Relaxed structures from a DFT study of these cases:
- an As dangling bond (backed by two Ga and one In) with added H near the interface of Al2O3 on In0.5Ga0.5As(110)
- an As dangling bond (backed by two Ga and one In) near the interface of Al2O3 on In0.5Ga0.5As(110)

They can include metastable forms and reference structures, such as a clean host or a free molecule. Learned potentials proposed many of the starting structures, and made any amorphous part.

A periodic cell (Al60As54Ga30H5In24O90, charge +1), relaxed in HSE06:
263
Lattice="11.849 0 0 0 12.4576 0 0.4713 -0.3127 30.4117" pbc="T T T"
As 1.664 4.149 0.12
As 1.663 8.222 0.168
As 7.366 8.262 0.175
As 1.641 12.42 0.291
As 7.837 4.142 0.407
Ga 3.132 6.19 0.469
Ga 9.091 1.905 0.616
Ga 8.914 6.46 0.637
Ga 8.962 10.018 0.707
Ga 2.78 2.095 0.753
Ga 2.768 10.291 0.785
As 7.779 12.273 0.812
H 8.609 12.29 2.082
In 0.241 4.134 2.323
In 0.318 8.216 2.411
As 4.509 2.11 2.482
In 6.15 4.175 2.462
As 10.475 6.209 2.527
In 6.093 8.211 2.465
In 0.187 12.349 2.468
As 10.521 2.029 2.599
As 4.471 6.166 2.572
As 10.487 10.226 2.615
As 4.438 10.252 2.591
In 5.877 12.384 2.655
Ga 3.062 2.053 4.485
As 1.712 4.122 4.547
Ga 9.04 2.013 4.611
As 7.728 4.121 4.563
Ga 3.155 6.155 4.639
Ga 9.094 6.199 4.603
As 1.763 8.216 4.608
As 7.662 8.236 4.585
Ga 9.045 10.297 4.629
As 1.749 12.394 4.599
As 7.653 12.381 4.62
Ga 3.098 10.302 4.665
As 4.712 2.026 6.341
In 0.13 4.069 6.638
In 0.14 -0.035 6.665
As 10.375 2.01 6.707
In 6.18 4.189 6.662
As 4.476 6.156 6.726
As 10.408 6.162 6.71
In 0.143 8.242 6.66
In 6.082 8.229 6.685
As 4.478 10.309 6.717
As 10.407 10.331 6.699
In 6.15 12.31 6.745
H 3.791 2.103 7.564
As 7.667 -0.052 8.849
Ga 9.039 2.018 8.808
As 1.67 4.127 8.792
As 7.667 4.086 8.806
Ga 3.112 6.18 8.793
Ga 9.043 6.168 8.797
As 1.716 8.242 8.757
As 7.674 8.241 8.768
Ga 3.122 10.294 8.785
Ga 9.04 10.323 8.77
As 1.685 12.353 8.801
Ga 2.778 2.017 9.298
As 4.47 6.171 10.836
As 4.491 10.302 10.815
As 10.361 10.304 10.85
In 6.051 -0.074 10.922
In 11.947 -0.079 10.919
As 10.374 2.017 10.899
In 6.066 4.116 10.89
In 11.954 4.099 10.934
As 10.381 6.18 10.894
In 6.085 8.227 10.855
In 11.995 8.25 10.864
As 4.477 2.02 11.024
Ga 3.113 6.17 12.896
As 1.757 8.252 12.914
Ga 3.159 10.316 12.886
Ga 8.914 10.344 12.867
As 1.75 -0.094 12.956
As 7.588 -0.019 13.024
Ga 8.983 2.024 12.979
As 1.761 4.088 12.972
As 7.608 4.103 13.003
Ga 8.998 6.168 12.972
As 7.613 8.223 12.968
Ga 3.101 1.996 13.116
In 11.845 -0.117 14.905
In 11.938 8.319 14.941
As 10.268 10.288 14.869
As 4.586 10.387 14.884
As 10.455 2.047 14.978
As 4.386 6.16 14.996
As 10.427 6.171 15.005
In 6.012 4.089 15.119
In 12.03 4.104 15.057
In 6.004 8.211 15.06
As 4.466 2.003 15.205
In 6.233 -0.011 15.324
Ga 2.608 6.454 16.705
Ga 3.018 10.305 16.741
As 1.629 -0.085 16.923
Ga 8.919 10.273 16.94
As 7.906 3.853 16.974
Ga 9.007 6.04 17.024
Ga 2.796 2.047 17.052
As 1.371 8.487 17.139
As 7.569 8.082 17.18
Ga 9.573 1.791 17.301
As 1.481 4.262 17.331
As 7.81 -0.009 17.443
H 3.975 10.406 18
H 7.099 3.996 18.246
O 3.577 6.638 18.34
O 10.32 9.988 18.297
O 10.784 2.817 18.455
O 3.385 1.458 18.91
O 9.953 5.545 18.856
O 10.464 0.48 19.033
O 4.972 4.065 19.149
Al 11.313 4.431 19.095
Al 10.969 11.341 19.219
Al 2.088 0.139 19.297
Al 3.79 5.289 19.42
Al 3.852 7.852 19.583
Al 7.027 8.447 19.629
O 5.154 9.029 19.587
Al 9.725 9.105 19.734
O 8.035 9.874 19.694
O 0.781 11.179 19.731
O 8.748 7.662 19.875
Al 11.154 1.817 19.961
Al 4.01 2.687 20.005
O 6.253 11.568 20.075
O 2.767 4.09 20.237
O 3.186 11.274 20.248
O 1.093 1.361 20.275
Al 8.984 6.03 20.258
O 2.281 8.366 20.343
Al 4.843 10.614 20.34
O 5.922 2.3 20.428
Al 6.227 4.017 20.411
O 0.698 5.705 20.416
O 7.334 5.384 20.54
O 4.515 6.508 20.529
Al 1.871 10.105 20.535
O 10.926 3.604 20.735
O 11.27 8.538 20.672
Al 6.3 0.675 20.77
O 10.057 10.738 20.77
Al 8.077 11.196 20.776
Al 0.773 7.395 20.901
O 8.03 0.522 21.115
O 6.686 7.948 21.399
Al 1.646 4.62 21.497
Al 5.925 6.324 21.614
O 10.655 1.193 21.687
O 3.532 2.147 21.682
Al 1.841 1.79 21.801
O 5.43 4.507 21.923
O 9.816 5.93 21.871
Al 11.167 9.947 21.98
O 5.221 0.411 22.082
O 4.962 10.186 22.11
Al 8.999 1.406 22.233
Al 10.2 4.197 22.242
O 1.175 9.961 22.152
O 7.739 10.484 22.405
O 1.124 3.206 22.522
O 8.732 3.139 22.608
Al 6.438 9.255 22.554
O 2.608 5.442 22.72
O 0.558 7.08 22.709
O 1.401 0.506 22.966
Al 4.805 1.972 23
Al 10.619 7.152 23.001
Al 11.454 0.422 23.058
O 5.18 6.594 23.179
O 10.414 8.879 23.188
Al 4.743 11.606 23.242
Al 4.305 5.031 23.34
O 11.027 11.242 23.297
O 8.927 0.435 23.712
O 11.12 4.385 23.72
Al 1.948 9.667 23.716
O 2.874 8.185 23.832
O 6.434 1.966 23.888
Al 1.95 6.623 23.914
O 4.262 3.418 24.047
Al 7.938 11.389 23.959
Al 7.583 3.297 24.109
O 3.188 10.901 24.131
O 4.077 0.737 24.165
O 6.117 8.733 24.184
O 6.238 11.686 24.195
Al 0.453 2.995 24.298
O 11.166 1.56 24.365
Al 4.509 7.651 24.404
Al 2.335 0.568 24.488
O 10.111 6.708 24.618
Al 10.704 10.043 24.6
O 6.92 4.75 24.654
O 3.579 6.03 24.909
O 0.683 9.694 24.913
O 2.048 2.24 24.962
O 8.855 10.28 24.958
Al 9.494 1.281 25.22
Al 5.989 0.673 25.266
O 8.806 2.914 25.347
Al 11.222 5.337 25.257
O 0.892 6.399 25.386
Al 3.681 2.79 25.577
O 12.078 3.843 25.854
Al 6.538 8.502 25.898
O 2.053 -0.193 26.044
O 7.703 0.466 25.951
Al 3.311 11.026 25.966
O 7.51 7.008 26.067
Al 9.258 7.027 26.145
O 4.806 8.175 26.125
O 5.004 1.805 26.338
Al 6.836 5.307 26.282
O 4.911 11.467 26.315
O 10.761 10.314 26.378
Al 3.769 5.615 26.637
O 2.983 3.991 26.735
O 10.183 5.647 26.751
O 2.509 9.713 26.821
Al 0.645 9.95 26.765
Al 8.968 10.095 26.779
O 10.072 1.409 26.87
O 7.122 9.813 26.919
Al 8.968 3.045 27.147
O 5.359 5.436 27.07
Al 1.172 6.818 27.131
Al 1.312 3.672 27.243
O 9.436 8.365 27.273
O 2.888 6.965 27.43
O 7.714 4.3 27.478
Al 3.724 8.569 27.512
O 12.144 8.276 27.575
Al 7.907 0.336 27.712
Al 5.744 10.729 27.686
Al 1.754 0.328 27.811
O 0.934 1.98 27.813
O 0.732 5.272 27.939
O 0.492 11.467 27.948
O 9.06 11.464 27.97
Al 4.956 1.208 28.076
Al 11.076 1.855 28.221
O 6.273 -0.129 28.293
O 3.378 0.583 28.265
O 8.03 1.983 28.265
O 10.391 3.503 28.3
Al 10.847 5.204 28.331
O 4.725 9.58 28.483
Al 10.656 8.25 28.597
Al 6.942 3.312 28.844
Al 10.714 11.479 28.757
O 5.426 2.559 29.032
O 10.507 6.602 29.335
O 10.693 0.71 29.485
O 10.58 9.809 29.468
H 4.698 5.879 29.752

A periodic cell (Al60As54Ga30H5In24O90, net moment 1 μB), relaxed in HSE06:
263
Lattice="11.849 0 0 0 12.4576 0 0.4713 -0.3127 30.4117" pbc="T T T"
As 1.654 4.154 0.102
As 1.685 8.227 0.156
As 7.371 8.263 0.178
As 1.633 12.417 0.285
As 7.841 4.145 0.415
Ga 3.14 6.184 0.463
Ga 9.091 1.905 0.633
Ga 8.919 6.462 0.65
Ga 2.789 2.096 0.705
Ga 8.967 10.018 0.715
Ga 2.779 10.299 0.788
As 7.777 12.271 0.807
H 8.609 12.284 2.077
In 0.251 4.135 2.324
As 4.502 2.11 2.431
In 0.339 8.216 2.401
In 6.147 4.169 2.477
As 10.491 6.217 2.523
In 6.089 8.213 2.47
In 0.192 12.351 2.476
As 10.529 2.032 2.602
As 4.468 6.165 2.571
As 10.504 10.219 2.607
As 4.441 10.263 2.597
In 5.883 12.4 2.676
Ga 3.086 2.053 4.466
As 1.713 4.116 4.547
Ga 9.046 2.017 4.621
As 7.752 4.138 4.552
Ga 3.15 6.152 4.645
Ga 9.104 6.21 4.598
As 1.761 8.218 4.61
As 7.659 8.239 4.586
Ga 9.059 10.287 4.621
As 1.749 12.401 4.603
As 7.686 12.367 4.608
Ga 3.094 10.309 4.675
As 4.776 2.021 6.225
In 6.176 4.172 6.631
In 0.152 -0.038 6.694
As 10.384 2.014 6.711
In 0.144 4.08 6.664
As 4.468 6.146 6.73
As 10.402 6.163 6.712
In 0.133 8.246 6.669
In 6.059 8.23 6.684
As 4.472 10.323 6.724
As 10.399 10.337 6.701
In 6.152 12.327 6.707
H 3.924 2.043 7.709
As 1.668 -0.083 8.832
As 7.639 -0.042 8.843
Ga 9.024 2.023 8.801
As 1.648 4.124 8.822
As 7.641 4.085 8.8
Ga 3.069 6.163 8.787
Ga 9.021 6.167 8.796
As 1.712 8.249 8.759
As 7.656 8.245 8.766
Ga 3.081 10.326 8.784
Ga 9.015 10.335 8.771
Ga 2.934 2.03 9.115
As 4.455 6.168 10.825
In 6.056 8.233 10.847
As 4.477 10.318 10.81
In 11.934 -0.076 10.91
In 6.02 -0.036 10.925
As 10.358 2.022 10.896
In 6.033 4.09 10.889
In 11.941 4.106 10.926
As 10.357 6.183 10.9
In 11.968 8.257 10.851
As 10.332 10.312 10.857
As 4.427 2.026 11.056
Ga 3.095 6.173 12.88
As 1.742 8.26 12.904
Ga 3.145 10.327 12.879
Ga 8.888 10.344 12.868
As 1.735 -0.086 12.959
As 7.57 -0.015 13.026
Ga 8.964 2.03 12.962
As 1.747 4.091 12.974
As 7.591 4.111 12.999
Ga 8.973 6.18 12.967
As 7.58 8.228 12.972
Ga 3.099 2 13.13
In 11.833 -0.115 14.899
In 11.933 8.324 14.936
As 10.255 10.288 14.87
As 4.566 10.395 14.894
As 10.447 2.055 14.958
As 4.36 6.164 14.993
As 10.415 6.179 15
In 5.983 4.091 15.102
In 12.022 4.114 15.052
In 5.979 8.216 15.062
As 4.45 2.002 15.234
In 6.225 -0.008 15.329
Ga 2.592 6.453 16.709
Ga 2.999 10.305 16.75
As 1.605 -0.085 16.939
Ga 8.922 10.278 16.944
As 7.884 3.876 16.961
Ga 9 6.055 17.014
Ga 2.787 2.04 17.067
As 1.353 8.483 17.147
Ga 9.523 1.834 17.248
As 7.558 8.089 17.182
As 1.463 4.257 17.342
As 7.811 0 17.451
H 3.949 10.396 18.019
H 7.108 3.99 18.255
O 3.573 6.634 18.342
O 10.322 9.975 18.305
O 10.748 2.788 18.447
O 3.384 1.448 18.926
O 9.946 5.533 18.855
O 10.453 0.451 19.078
Al 11.288 4.397 19.064
O 4.971 4.059 19.153
Al 10.978 11.324 19.225
Al 2.086 0.133 19.306
Al 3.784 5.282 19.418
Al 3.855 7.846 19.583
Al 7.03 8.44 19.63
O 5.156 9.024 19.592
Al 9.728 9.096 19.742
O 8.038 9.867 19.701
O 0.786 11.166 19.747
O 8.751 7.654 19.884
Al 11.143 1.798 19.959
Al 4.011 2.681 20.012
O 6.257 11.562 20.078
O 2.771 4.081 20.245
O 1.089 1.354 20.282
Al 8.989 6.02 20.261
Al 4.847 10.61 20.343
O 3.191 11.275 20.265
O 5.925 2.296 20.432
Al 6.227 4.013 20.411
O 0.721 5.714 20.439
O 2.292 8.365 20.355
O 7.337 5.378 20.547
O 4.517 6.5 20.528
Al 1.883 10.101 20.549
O 10.928 3.598 20.723
O 11.275 8.529 20.685
Al 6.306 0.67 20.771
O 10.059 10.72 20.781
Al 8.089 11.192 20.778
Al 0.787 7.396 20.915
O 8.033 0.517 21.124
O 6.687 7.943 21.402
Al 1.652 4.618 21.502
Al 5.926 6.319 21.615
O 10.659 1.198 21.703
O 3.533 2.141 21.691
Al 1.841 1.786 21.804
O 5.432 4.502 21.926
O 9.825 5.922 21.874
Al 11.174 9.938 21.985
O 5.228 0.409 22.086
O 4.967 10.182 22.115
Al 9.003 1.403 22.239
Al 10.214 4.189 22.24
O 1.182 9.952 22.163
O 7.744 10.479 22.407
O 1.125 3.202 22.527
O 8.74 3.136 22.61
Al 6.443 9.251 22.556
O 2.613 5.434 22.732
O 0.566 7.084 22.726
O 1.405 0.502 22.973
Al 4.81 1.968 23.004
Al 10.627 7.146 23.005
Al 11.458 0.418 23.066
O 5.184 6.59 23.182
O 10.418 8.873 23.196
Al 4.748 11.603 23.245
Al 4.31 5.026 23.345
O 11.033 11.237 23.301
O 8.933 0.43 23.717
O 11.124 4.377 23.726
Al 1.956 9.661 23.725
O 2.883 8.181 23.839
O 6.442 1.963 23.889
Al 1.956 6.619 23.923
Al 7.945 11.384 23.959
Al 7.591 3.294 24.11
O 4.27 3.414 24.053
O 3.195 10.896 24.138
O 4.083 0.731 24.168
O 6.123 8.728 24.187
O 6.245 11.683 24.197
Al 0.46 2.989 24.306
O 11.174 1.554 24.377
Al 4.516 7.646 24.411
Al 2.341 0.564 24.495
O 10.118 6.701 24.621
Al 10.71 10.038 24.603
O 6.929 4.748 24.653
O 3.587 6.026 24.915
O 0.69 9.691 24.919
O 2.057 2.236 24.963
O 8.86 10.276 24.96
Al 9.497 1.276 25.227
Al 5.996 0.669 25.27
O 8.813 2.911 25.349
Al 11.23 5.331 25.264
O 0.898 6.396 25.392
Al 3.686 2.788 25.583
O 12.09 3.839 25.862
Al 6.544 8.5 25.902
O 7.711 0.464 25.954
Al 3.319 11.025 25.974
O 2.062 -0.194 26.053
O 7.517 7.006 26.068
Al 9.265 7.023 26.148
O 4.813 8.173 26.131
O 5.013 1.804 26.336
Al 6.845 5.304 26.282
O 4.921 11.468 26.316
O 10.765 10.311 26.376
Al 3.774 5.61 26.644
O 2.987 3.987 26.741
O 10.187 5.64 26.754
O 2.517 9.71 26.825
Al 0.649 9.948 26.77
Al 8.976 10.093 26.782
O 10.075 1.406 26.876
O 7.13 9.812 26.92
Al 8.976 3.046 27.15
O 5.367 5.433 27.067
Al 1.178 6.819 27.137
Al 1.319 3.67 27.263
O 9.442 8.363 27.272
O 2.894 6.963 27.431
O 7.724 4.302 27.478
Al 3.73 8.567 27.522
O 12.147 8.276 27.575
Al 7.92 0.338 27.717
Al 5.755 10.731 27.687
Al 1.761 0.32 27.833
O 0.94 1.972 27.816
O 0.734 5.276 27.94
O 0.494 11.46 27.946
O 9.069 11.463 27.97
Al 4.97 1.211 28.075
Al 11.083 1.851 28.227
O 6.284 -0.126 28.292
O 3.392 0.588 28.263
O 8.036 1.986 28.266
O 10.401 3.5 28.299
Al 10.851 5.204 28.338
O 4.736 9.583 28.481
Al 10.66 8.249 28.601
Al 10.72 11.477 28.768
Al 6.954 3.318 28.852
O 5.434 2.569 29.021
O 10.512 6.603 29.334
O 10.7 0.705 29.486
O 10.585 9.807 29.467
H 4.705 5.867 29.742

A periodic cell (Al60As54Ga30H5In24O90, charge -1), relaxed in HSE06:
263
Lattice="11.849 0 0 0 12.4576 0 0.4713 -0.3127 30.4117" pbc="T T T"
As 1.646 4.145 0.128
As 1.632 8.246 0.178
As 7.356 8.262 0.174
As 1.626 -0.004 0.298
As 7.81 4.146 0.431
Ga 3.102 6.205 0.478
Ga 9.065 1.913 0.658
Ga 8.897 6.459 0.664
Ga 8.941 10.022 0.723
Ga 2.765 2.113 0.839
Ga 2.735 10.315 0.815
As 7.744 12.281 0.813
H 8.566 12.289 2.089
In 0.228 4.142 2.35
In 0.285 8.232 2.434
In 6.124 4.177 2.516
As 10.449 6.214 2.547
In 6.062 8.223 2.469
In 0.161 12.365 2.488
As 10.496 2.043 2.622
As 4.467 2.125 2.578
As 4.442 6.175 2.571
As 10.453 10.246 2.627
As 4.412 10.27 2.598
In 5.849 12.407 2.695
Ga 3.045 2.035 4.633
As 1.697 4.125 4.558
As 7.675 4.13 4.621
Ga 9.038 6.206 4.625
As 1.736 8.236 4.615
As 7.63 8.26 4.584
As 1.698 12.392 4.615
As 7.611 -0.045 4.655
Ga 9.009 2.036 4.651
Ga 3.126 6.174 4.655
Ga 3.075 10.326 4.691
Ga 9.003 10.33 4.654
As 4.468 2 6.626
In 11.941 4.098 6.639
As 10.389 1.994 6.704
In 6.04 4.086 6.715
As 4.451 6.172 6.72
As 10.374 6.192 6.702
In 6.041 8.242 6.687
In 0.109 8.272 6.677
As 4.452 10.322 6.733
As 10.377 10.36 6.702
In 0.192 -0.058 6.788
In 6.047 -0.066 6.762
As 7.643 -0.025 8.831
As 1.858 0.158 8.77
Ga 9.033 2.048 8.792
Ga 3.537 2.717 8.813
H 4.611 3.965 8.813
As 7.66 4.104 8.792
As 1.611 4.22 8.766
Ga 3.031 6.238 8.764
Ga 9.017 6.178 8.795
As 1.696 8.326 8.754
As 7.647 8.256 8.768
Ga 9.003 10.346 8.77
Ga 2.992 10.442 8.759
In 0.192 -0.053 10.758
As 4.442 6.188 10.81
In 6.033 8.251 10.84
In 11.962 8.285 10.839
As 4.46 10.334 10.769
As 10.365 10.364 10.833
In 6.033 -0.046 10.912
As 10.386 2.005 10.874
In 6.021 4.096 10.857
In 11.955 4.092 10.9
As 10.381 6.19 10.887
As 4.458 2.01 11.013
Ga 3.159 10.349 12.849
Ga 8.919 10.373 12.842
As 1.722 -0.085 12.921
Ga 8.978 2.052 12.925
As 1.766 4.103 12.947
Ga 3.101 6.202 12.857
Ga 8.995 6.196 12.95
As 1.745 8.283 12.895
As 7.605 8.252 12.943
As 7.589 0.002 13.015
As 7.611 4.139 12.976
Ga 3.091 1.988 13.055
In 11.839 -0.105 14.864
As 10.459 2.069 14.927
In 11.961 8.348 14.939
As 10.264 10.297 14.866
As 4.581 10.408 14.873
In 12.041 4.123 15.021
As 4.369 6.176 14.976
As 10.442 6.2 14.991
In 5.997 8.228 15.028
In 5.984 4.095 15.053
As 4.448 2.004 15.181
In 6.24 0.004 15.308
Ga 2.609 6.464 16.697
Ga 3.036 10.331 16.741
As 1.601 -0.085 16.927
As 7.875 3.894 16.937
Ga 8.933 10.286 16.935
Ga 2.796 2.033 17.034
Ga 9.009 6.066 16.985
Ga 9.496 1.869 17.188
As 7.565 8.095 17.169
As 1.392 8.505 17.152
As 1.472 4.258 17.33
As 7.822 0.014 17.444
H 3.995 10.461 18.007
H 7.127 3.991 18.249
O 3.583 6.624 18.338
O 10.33 9.96 18.304
O 10.736 2.758 18.427
O 9.95 5.517 18.845
O 3.393 1.44 18.914
Al 11.276 4.363 19.025
O 10.447 0.423 19.111
O 4.977 4.049 19.15
Al 10.99 11.306 19.224
Al 2.095 0.128 19.291
Al 3.784 5.268 19.409
Al 3.861 7.833 19.581
Al 7.038 8.428 19.618
O 5.16 9.012 19.586
Al 9.736 9.082 19.74
O 8.045 9.855 19.699
O 0.799 11.153 19.742
Al 11.143 1.78 19.949
O 8.76 7.64 19.883
Al 4.018 2.668 20.005
O 6.268 11.552 20.075
O 2.781 4.065 20.245
O 1.094 1.345 20.273
Al 9 6.006 20.253
Al 4.855 10.602 20.329
O 3.201 11.271 20.265
O 5.934 2.287 20.43
Al 6.234 4.004 20.406
O 2.309 8.36 20.365
O 7.345 5.367 20.544
O 0.751 5.718 20.454
O 4.52 6.484 20.526
Al 1.896 10.096 20.549
O 10.935 3.587 20.703
O 11.286 8.515 20.689
Al 6.316 0.66 20.767
O 10.066 10.699 20.784
Al 8.103 11.182 20.772
Al 0.805 7.392 20.925
O 8.042 0.505 21.129
O 6.691 7.932 21.395
Al 1.666 4.61 21.501
Al 5.932 6.307 21.609
O 10.67 1.201 21.712
O 3.539 2.128 21.687
Al 1.845 1.776 21.796
O 5.442 4.491 21.925
O 9.837 5.909 21.869
Al 11.183 9.924 21.984
O 5.239 0.4 22.083
O 4.975 10.175 22.108
Al 9.011 1.395 22.241
Al 10.23 4.175 22.229
O 1.191 9.943 22.163
O 7.753 10.468 22.402
O 1.131 3.192 22.523
Al 6.449 9.242 22.548
O 8.75 3.129 22.609
O 2.622 5.421 22.739
O 0.576 7.082 22.738
O 1.411 0.494 22.969
Al 4.817 1.957 23
Al 10.636 7.134 23.003
Al 11.464 0.409 23.068
O 5.193 6.578 23.179
O 10.423 8.862 23.196
Al 4.756 11.594 23.241
Al 4.319 5.015 23.345
O 11.041 11.226 23.299
O 8.942 0.422 23.719
O 11.133 4.365 23.723
Al 1.964 9.651 23.727
O 2.892 8.17 23.84
O 6.45 1.954 23.889
Al 1.965 6.608 23.927
Al 7.954 11.373 23.953
Al 7.6 3.285 24.11
O 4.278 3.403 24.052
O 3.202 10.888 24.139
O 4.089 0.72 24.163
O 6.132 8.718 24.181
O 6.255 11.676 24.19
Al 0.468 2.978 24.305
O 11.183 1.542 24.383
Al 4.525 7.635 24.409
Al 2.345 0.553 24.492
O 10.126 6.689 24.62
Al 10.717 10.027 24.601
O 6.936 4.738 24.654
O 3.597 6.016 24.917
O 0.696 9.676 24.918
O 2.065 2.227 24.959
O 8.866 10.266 24.956
Al 9.504 1.267 25.231
Al 6.002 0.656 25.271
Al 11.238 5.32 25.264
O 8.821 2.903 25.35
O 0.906 6.384 25.397
Al 3.692 2.778 25.583
O 12.098 3.829 25.862
Al 6.553 8.491 25.898
O 2.053 -0.206 26.047
O 7.718 0.458 25.956
Al 3.323 11.027 25.98
O 7.526 6.996 26.066
O 4.822 8.16 26.126
Al 9.275 7.014 26.15
O 5.017 1.793 26.334
Al 6.852 5.295 26.283
O 4.934 11.457 26.302
O 10.772 10.305 26.37
Al 3.779 5.601 26.647
O 2.991 3.977 26.742
O 10.195 5.629 26.755
O 2.523 9.703 26.822
Al 0.654 9.94 26.77
Al 8.985 10.086 26.78
O 10.081 1.402 26.88
O 7.138 9.804 26.914
O 5.373 5.423 27.065
Al 1.18 6.81 27.143
Al 8.983 3.037 27.154
Al 1.322 3.659 27.268
O 9.451 8.356 27.27
O 2.898 6.956 27.43
O 7.73 4.293 27.479
Al 3.737 8.558 27.515
O 12.149 8.269 27.575
Al 7.926 0.331 27.72
Al 5.762 10.723 27.68
Al 1.761 0.304 27.845
O 0.944 1.96 27.82
O 0.738 5.266 27.945
O 0.498 11.442 27.954
O 9.075 11.454 27.967
Al 4.969 1.197 28.077
O 3.405 0.537 28.234
Al 11.085 1.84 28.239
O 6.289 -0.136 28.288
O 8.04 1.978 28.268
O 10.406 3.492 28.304
Al 10.853 5.197 28.345
O 4.746 9.573 28.468
Al 10.662 8.242 28.611
Al 10.722 11.468 28.779
Al 6.955 3.308 28.856
O 5.435 2.558 29.014
O 10.509 6.596 29.334
O 10.698 0.691 29.49
O 10.578 9.8 29.473
H 4.64 5.9 29.73
